Relaxed surfaces of FeCuGe2Ni (P3m1)

Miller indices refer to the conventional cell with roughly a = 4.0 Å, c = 5.0 Å. A slab's termination, or an adsorbate's site, needn't be the most stable one. Unless it was free, the lattice is the bulk crystal's, which may come from another functional.

A (0001) slab (12 Cu, 12 Fe, 24 Ge and 12 Ni atoms), relaxed in r2SCAN with the first 20 atoms held:
60
Lattice="3.9108 0 0 0 13.6576 0 0 0 28.1765" pbc="T T F"
Cu 1.955 3.344 12.163
Cu 0 6.715 12.165
Cu 1.955 10.173 12.163
Cu 0 13.543 12.165
Ni 0 2.179 13.363
Ni 1.955 5.59 13.428
Ni 0 9.008 13.363
Ni 1.955 12.419 13.428
Ge 1.955 1.035 13.596
Ge 1.955 7.864 13.596
Ge 0 4.448 13.667
Ge 0 11.277 13.667
Fe 1.955 3.281 14.774
Fe 0 6.756 14.788
Fe 1.955 10.11 14.774
Fe 0 13.585 14.788
Ge 0 2.161 16.006
Ge 1.955 5.541 16.014
Ge 0 8.99 16.006
Ge 1.955 12.37 16.014
Cu 1.955 3.329 7.216
Cu 0 6.736 7.2
Cu 1.955 10.158 7.216
Cu 0 13.564 7.2
Ge 1.955 1.055 7.971
Ge 0 4.466 8.007
Ge 1.955 7.884 7.971
Ge 0 11.295 8.007
Ni 0 2.184 8.46
Ni 1.955 5.619 8.454
Ni 0 9.013 8.46
Ni 1.955 12.447 8.454
Fe 1.955 3.36 9.688
Fe 0 6.74 9.681
Fe 1.955 10.189 9.688
Fe 0 13.569 9.681
Ge 0 2.184 10.895
Ge 1.955 5.607 10.92
Ge 0 9.012 10.895
Ge 1.955 12.436 10.92
Cu 1.955 3.27 17.255
Cu 0 6.706 17.258
Cu 1.955 10.099 17.255
Cu 0 13.534 17.258
Ni 1.955 5.54 18.42
Ni 1.955 12.369 18.42
Ni 0 2.15 18.483
Ni 0 8.978 18.483
Ge 1.955 0.984 18.756
Ge 1.955 7.813 18.756
Ge 0 4.424 18.863
Ge 0 11.252 18.863
Fe 1.955 3.23 19.945
Fe 0 6.711 19.948
Fe 1.955 10.059 19.945
Fe 0 13.54 19.948
Ge 1.955 5.503 20.939
Ge 1.955 12.332 20.939
Ge 0 2.15 21.026
Ge 0 8.979 21.026

A (0001) slab (12 Cu, 12 Fe, 24 Ge and 12 Ni atoms), relaxed in r2SCAN with the first 24 atoms held:
60
Lattice="3.9108 0 0 0 13.6576 0 0 0 29.4204" pbc="T T F"
Cu 1.955 3.344 12.163
Cu 0 6.715 12.165
Cu 1.955 10.173 12.163
Cu 0 13.543 12.165
Ni 0 2.179 13.363
Ni 1.955 5.59 13.428
Ni 0 9.008 13.363
Ni 1.955 12.419 13.428
Ge 1.955 1.035 13.596
Ge 1.955 7.864 13.596
Ge 0 4.448 13.667
Ge 0 11.277 13.667
Fe 1.955 3.281 14.774
Fe 0 6.756 14.788
Fe 1.955 10.11 14.774
Fe 0 13.585 14.788
Ge 0 2.161 16.006
Ge 1.955 5.541 16.014
Ge 0 8.99 16.006
Ge 1.955 12.37 16.014
Cu 1.955 3.286 17.256
Cu 0 6.657 17.257
Cu 1.955 10.115 17.256
Cu 0 13.486 17.257
Cu 1.955 3.301 7.284
Cu 1.955 10.13 7.284
Ge 0 4.526 7.98
Ge 0 11.355 7.98
Ge 1.955 1.015 8.093
Ge 1.955 7.844 8.093
Ni 0 2.209 8.555
Ni 1.955 5.594 8.575
Ni 0 9.038 8.555
Ni 1.955 12.422 8.575
Fe 0 6.726 9.563
Fe 0 13.555 9.563
Fe 1.955 3.352 9.719
Fe 1.955 10.18 9.719
Ge 0 2.186 10.925
Ge 0 9.014 10.925
Ge 1.955 5.601 10.959
Ge 1.955 12.43 10.959
Ni 0 2.127 18.521
Ni 1.955 5.532 18.514
Ni 0 8.956 18.521
Ni 1.955 12.361 18.514
Ge 0 4.387 18.718
Ge 0 11.216 18.718
Ge 1.955 0.992 18.765
Ge 1.955 7.82 18.765
Fe 0 6.641 19.796
Fe 0 13.47 19.796
Fe 1.955 3.285 19.99
Fe 1.955 10.114 19.99
Ge 0 2.133 21.056
Ge 1.955 5.523 21.098
Ge 0 8.962 21.056
Ge 1.955 12.352 21.098
Cu 0 6.732 22.101
Cu 0 13.561 22.101

A (01-11) slab (16 Cu, 16 Fe, 32 Ge and 16 Ni atoms), relaxed in r2SCAN with the first 40 atoms held:
80
Lattice="6.4215 0 0 -1.5358 14.9612 0 0 0 24.2913" pbc="T T F"
Ge 5.053 2.558 9.901
Ge -0.141 6.328 9.92
Ge 1.074 10.039 9.901
Ge 2.301 13.809 9.92
Fe 2.874 1.225 10.173
Fe 4.106 4.907 10.156
Fe 5.317 8.706 10.173
Fe 0.127 12.388 10.156
Ge 1.96 3.574 10.455
Ge 3.238 7.297 10.495
Ge 4.403 11.054 10.455
Ge -0.741 14.778 10.495
Ni 0.574 1.96 11.268
Ni 1.847 5.686 11.305
Ni 3.017 9.44 11.268
Ni 4.29 13.167 11.305
Cu 4.843 0.578 11.539
Cu 0.864 8.058 11.539
Cu -0.356 4.357 11.558
Cu 2.087 11.838 11.558
Ge 2.671 1.292 12.733
Ge 5.114 8.772 12.733
Ge 3.898 5.062 12.751
Ge -0.08 12.542 12.751
Fe 1.724 3.64 12.987
Fe 2.935 7.439 13.005
Fe 4.167 11.121 12.987
Fe -1.043 14.92 13.005
Ge 6 2.307 13.287
Ge 0.856 6.031 13.327
Ge 2.021 9.787 13.287
Ge 3.299 13.511 13.327
Ni 4.613 0.693 14.099
Ni 5.887 4.42 14.137
Ni 0.635 8.174 14.099
Ni 1.908 11.9 14.137
Cu 3.684 3.09 14.39
Cu 4.904 6.791 14.371
Cu -0.295 10.571 14.39
Cu 0.925 14.272 14.371
Ge 5.95 0.194 7.384
Ge 0.821 3.926 7.382
Ge 1.972 7.675 7.384
Ge 3.264 11.407 7.382
Fe 5.172 2.565 7.464
Ge 4.316 4.867 7.531
Fe -0.056 6.225 7.484
Fe 1.194 10.046 7.464
Ge 0.338 12.347 7.531
Fe 2.387 13.705 7.484
Ge 3.21 1.085 7.604
Ge -0.769 8.566 7.604
Ni 2.893 3.249 8.326
Ni 4.11 7.006 8.341
Ni -1.086 10.73 8.326
Ni 0.131 14.487 8.341
Cu 0.809 1.857 8.73
Cu 3.252 9.337 8.73
Cu 2.036 5.607 8.755
Cu 4.478 13.087 8.755
Ge 0.317 0.039 15.554
Ge 1.509 3.778 15.553
Ge 2.76 7.519 15.554
Ge 3.951 11.258 15.553
Fe 5.759 2.39 15.761
Fe 0.574 6.178 15.77
Fe 1.78 9.871 15.761
Fe 3.017 13.659 15.77
Ge 3.967 0.924 16.573
Cu 1.627 1.684 16.593
Ge 5.244 4.644 16.569
Cu 2.857 5.409 16.564
Ge -0.012 8.404 16.573
Cu 4.07 9.164 16.593
Ge 1.265 12.125 16.569
Cu -1.122 12.89 16.564
Ni 3.542 3.136 16.825
Ni 4.757 6.86 16.816
Ni -0.437 10.617 16.825
Ni 0.778 14.34 16.816

A (01-12) slab (12 Cu, 12 Fe, 24 Ge and 12 Ni atoms, net moment 0.3 μB), relaxed in r2SCAN with the first 26 atoms held:
60
Lattice="3.9108 0 0 0 17.1298 0 0 0 26.4614" pbc="T T F"
Ge 0 1.256 11.131
Ge 0 9.821 11.131
Cu 0 3.972 11.27
Fe 1.955 8.225 11.326
Cu 0 12.537 11.27
Fe 1.955 16.789 11.326
Ni 1.955 2.317 11.618
Ni 1.955 10.882 11.618
Ge 0 6.591 11.652
Ge 0 15.156 11.652
Ge 1.955 4.045 13.105
Ge 1.955 12.61 13.105
Cu 1.955 6.753 13.325
Cu 1.955 15.318 13.325
Fe 0 2.445 13.404
Fe 0 11.01 13.404
Ni 0 5.104 13.597
Ni 0 13.669 13.597
Ge 1.955 0.74 13.667
Ge 1.955 9.305 13.667
Ge 0 6.747 15.191
Ge 0 15.311 15.191
Cu 0 0.897 15.331
Cu 0 9.462 15.331
Fe 1.955 5.15 15.387
Fe 1.955 13.715 15.387
Ge 0 13.025 6.829
Ge 0 4.157 7.041
Fe 1.955 2.619 7.21
Fe 1.955 11.464 7.309
Cu 0 15.582 7.281
Ge 0 1.051 7.555
Ni 1.955 13.84 7.695
Ni 1.955 5.026 7.843
Ge 0 10.004 7.778
Ge 1.955 7.152 8.809
Ge 1.955 15.814 8.801
Cu 1.955 1.295 9.282
Fe 0 5.61 9.336
Cu 1.955 9.845 9.292
Ni 0 8.223 9.44
Fe 0 14.106 9.359
Ni 0 16.732 9.578
Ge 1.955 12.429 9.657
Ge 1.955 3.801 9.752
Ge 0 11.95 15.641
Ge 0 3.502 15.7
Ni 1.955 7.888 15.733
Ni 1.955 16.458 15.764
Cu 1.955 3.548 17.242
Cu 1.955 12.07 17.278
Cu 0 13.685 17.335
Ni 0 2.044 17.531
Fe 0 7.908 17.473
Fe 0 16.503 17.48
Ge 1.955 6.221 17.6
Ge 1.955 9.476 17.622
Ni 0 10.627 17.57
Ge 1.955 0.938 17.658
Ge 1.955 14.938 17.757

A (10-11) slab (16 Cu, 16 Fe, 32 Ge and 16 Ni atoms), relaxed in r2SCAN with the first 40 atoms held:
80
Lattice="6.4215 0 0 1.78 15.0388 0 0 0 24.2245" pbc="T T F"
Fe 4.045 1.262 9.92
Fe 2.874 5.074 9.887
Fe 1.724 8.782 9.92
Fe 6.975 12.593 9.887
Ni 1.786 2.641 10.089
Ni 6.995 6.381 10.054
Ni 5.887 10.16 10.089
Ni 4.675 13.901 10.054
Ge 1.899 0.611 11.121
Ge 6 8.13 11.121
Ge 0.795 4.389 11.159
Ge 4.896 11.909 11.159
Cu 6.005 1.957 11.256
Cu 4.843 5.676 11.273
Cu 3.684 9.476 11.256
Cu 2.522 13.196 11.273
Ge 3.837 3.319 11.511
Ge 2.671 7.045 11.521
Ge 1.516 10.838 11.511
Ge 6.772 14.564 11.521
Fe 1.663 2.561 12.736
Fe 6.914 6.373 12.704
Fe 5.764 10.081 12.736
Fe 4.593 13.892 12.704
Ni 0.513 0.161 12.871
Ni 5.826 3.94 12.906
Ni 4.613 7.68 12.871
Ni 3.505 11.459 12.906
Ge 5.939 1.91 13.938
Ge 3.618 9.429 13.938
Ge 4.835 5.688 13.976
Ge 2.514 13.208 13.976
Cu 3.623 3.256 14.073
Cu 2.461 6.975 14.09
Cu 1.302 10.775 14.073
Cu 6.561 14.495 14.09
Ge 2.61 0.825 14.338
Ge 1.455 4.618 14.327
Ge 6.71 8.344 14.338
Ge 5.556 12.137 14.327
Ni 3.096 5.136 7.443
Fe 3.823 7.427 7.358
Ni 7.197 12.655 7.443
Fe 7.924 14.947 7.358
Ni 4.225 1.33 7.462
Fe 4.955 3.635 7.501
Ni 1.904 8.85 7.462
Fe 2.634 11.155 7.501
Ge 2.637 2.918 7.869
Ge 1.478 6.665 7.901
Ge 6.737 10.437 7.869
Ge 5.579 14.185 7.901
Cu 1.897 0.621 8.484
Cu 0.753 4.362 8.472
Cu 5.998 8.14 8.484
Cu 4.853 11.882 8.472
Ge 6.233 1.973 8.745
Ge 5.068 5.769 8.713
Ge 3.912 9.492 8.745
Ge 2.747 13.289 8.713
Fe 0.445 0.158 15.492
Fe 5.719 3.868 15.496
Fe 4.546 7.677 15.492
Fe 3.399 11.387 15.496
Ni 4.636 1.488 15.83
Ni 3.492 5.253 15.845
Ni 2.316 9.008 15.83
Ni 7.593 12.772 15.845
Cu 2.471 0.787 16.821
Ge 3.416 3.167 16.753
Cu 1.314 4.556 16.818
Ge 5.658 5.944 16.797
Ge 2.273 6.931 16.769
Cu 6.572 8.307 16.821
Ge 7.517 10.686 16.753
Cu 5.415 12.075 16.818
Ge 3.337 13.464 16.797
Ge 6.374 14.451 16.769
Ge 0.383 2.186 16.88
Ge 4.484 9.706 16.88

A (11-20) slab (12 Cu, 12 Fe, 24 Ge and 12 Ni atoms), relaxed in r2SCAN with the first 20 atoms held:
60
Lattice="5.0932 0 0 0.154 13.6567 0 0 0 23.9171" pbc="T T F"
Cu 2.477 0.029 10.981
Ge 4.005 2.278 10.981
Ge 1.277 4.539 10.981
Ni 3.726 4.55 10.981
Fe 0.084 6.786 10.981
Cu 2.554 6.857 10.981
Ge 4.082 9.107 10.981
Ge 1.354 11.367 10.981
Ni 3.803 11.379 10.981
Fe 0.161 13.615 10.981
Ni 3.753 1.139 12.936
Ge 1.246 1.159 12.936
Cu 2.514 3.399 12.936
Fe 5.125 3.433 12.936
Ge 3.973 5.691 12.936
Ge 1.323 7.987 12.936
Ni 3.83 7.967 12.936
Cu 2.591 10.228 12.936
Fe 5.202 10.261 12.936
Ge 4.05 12.52 12.936
Ge 4.006 2.181 6.885
Ge 4.083 9.01 6.885
Ni 3.83 4.476 7.022
Ni 3.907 11.304 7.022
Ge 1.326 4.658 7.129
Ge 1.403 11.486 7.129
Cu 2.582 6.745 7.234
Fe 5.131 6.802 7.243
Cu 2.659 13.573 7.234
Fe 5.208 13.63 7.243
Ge 1.266 1.188 9.017
Ni 3.739 1.177 9.021
Fe 0.048 3.417 8.991
Cu 2.524 3.414 8.992
Ge 3.95 5.661 9.026
Ge 1.343 8.016 9.017
Ni 3.816 8.006 9.021
Fe 0.125 10.245 8.991
Cu 2.601 10.242 8.992
Ge 4.027 12.49 9.026
Cu 2.476 0.022 14.919
Ge 4.001 2.234 14.899
Ge 1.306 4.602 14.889
Ni 3.749 4.574 14.895
Fe 5.164 6.789 14.925
Cu 2.553 6.851 14.919
Ge 4.078 9.062 14.899
Ge 1.383 11.43 14.889
Ni 3.826 11.403 14.895
Fe 5.241 13.617 14.925
Ge 1.215 1.276 16.745
Cu 2.515 3.328 16.676
Fe 5.065 3.51 16.72
Ge 1.292 8.104 16.745
Cu 2.592 10.156 16.676
Fe 5.142 10.339 16.72
Ni 3.755 1.113 16.896
Ni 3.832 7.941 16.896
Ge 3.932 5.655 17.029
Ge 4.009 12.483 17.029

A (10-10) slab (4 Cu, 4 Fe, 8 Ge and 4 Ni atoms, net moment 1.2 μB), relaxed in r2SCAN with the first 7 atoms held:
20
Lattice="3.9108 0 0 0 5.0932 0 0 0 26.6757" pbc="T T F"
Ni 1.955 3.907 11.638
Ge 1.955 1.4 11.658
Ge 0 4.159 12.777
Fe 1.955 0.186 13.932
Cu 1.955 2.668 13.898
Ge 0 1.431 15.038
Ni 0 3.88 15.049
Fe 1.955 0.07 7.281
Cu 1.955 2.594 7.385
Ge 0 1.395 8.101
Ni 0 3.926 8.092
Ge 1.955 4.022 9.388
Fe 0 0.18 10.418
Cu 0 2.641 10.455
Ge 1.955 4.106 16.239
Fe 0 0.176 17.305
Cu 0 2.681 17.322
Ge 1.955 1.406 18.218
Ni 1.955 3.874 18.553
Ge 0 4.098 19.651

A (10-12) slab (12 Cu, 12 Fe, 24 Ge and 12 Ni atoms), relaxed in r2SCAN with the first 20 atoms held:
60
Lattice="3.9108 0 0 0 16.9457 0 0 0 25.2219" pbc="T T F"
Ge 0 3.129 11.192
Ni 1.955 7.335 11.175
Ge 0 11.602 11.192
Ni 1.955 15.808 11.175
Cu 1.955 4.779 11.514
Cu 1.955 13.252 11.514
Fe 0 0.611 11.561
Fe 0 9.084 11.561
Ge 0 6.566 12.053
Ge 0 15.039 12.053
Ni 0 4.57 13.173
Ni 0 13.043 13.173
Ge 1.955 0.377 13.271
Ge 1.955 8.85 13.271
Cu 0 2.017 13.594
Fe 1.955 6.298 13.639
Cu 0 10.49 13.594
Fe 1.955 14.771 13.639
Ge 1.955 3.796 14.047
Ge 1.955 12.269 14.047
Ge 0 0.021 7.193
Ge 0 8.494 7.193
Ge 0 3.262 7.338
Ge 0 11.734 7.338
Cu 1.955 1.635 7.393
Ni 1.955 4.409 7.363
Cu 1.955 10.107 7.393
Ni 1.955 12.882 7.363
Fe 0 5.926 7.535
Fe 0 14.399 7.535
Ni 0 1.644 9.085
Ni 0 10.117 9.085
Ge 1.955 5.863 9.205
Ge 1.955 14.336 9.205
Fe 1.955 3.247 9.531
Cu 0 7.471 9.527
Fe 1.955 11.72 9.531
Cu 0 15.944 9.527
Ge 1.955 0.69 9.806
Ge 1.955 9.163 9.806
Ni 1.955 1.867 15.281
Ge 0 6.205 15.284
Ni 1.955 10.34 15.281
Ge 0 14.678 15.284
Fe 0 3.671 15.642
Cu 1.955 7.792 15.629
Fe 0 12.144 15.642
Cu 1.955 16.264 15.629
Ge 0 1.109 16.264
Ge 0 9.582 16.264
Ge 1.955 3.392 17.35
Ni 0 7.546 17.355
Ge 1.955 11.865 17.35
Ni 0 16.019 17.355
Cu 0 5.085 17.646
Cu 0 13.558 17.646
Fe 1.955 0.796 17.733
Fe 1.955 9.269 17.733
Ge 1.955 6.65 18.117
Ge 1.955 15.123 18.117
